Relaxed structures: CuAl2 with Au on 2 of 8 Cu sites

The cell and atoms relaxed within their starting symmetry. The learned potential PET-MAD chose the sites of any additives.

The crystal (Al16Au2Cu6), relaxed in r2SCAN:
{"group": "Ibam", "cell": {"a": 8.612, "b": 9.874, "c": 8.538}, "sites": [["Al", "8j", 0.0917, 0.3777, 0.5], ["Al", "8j", 0.0961, 0.1384, 0], ["Al", "16k", 0.2451, 0.3721, 0.1578], ["Au", "4a", 0, 0, 0.25], ["Cu", "4b", 0, 0.5, 0.25], ["Cu", "8g", 0, 0.2575, 0.25]]}
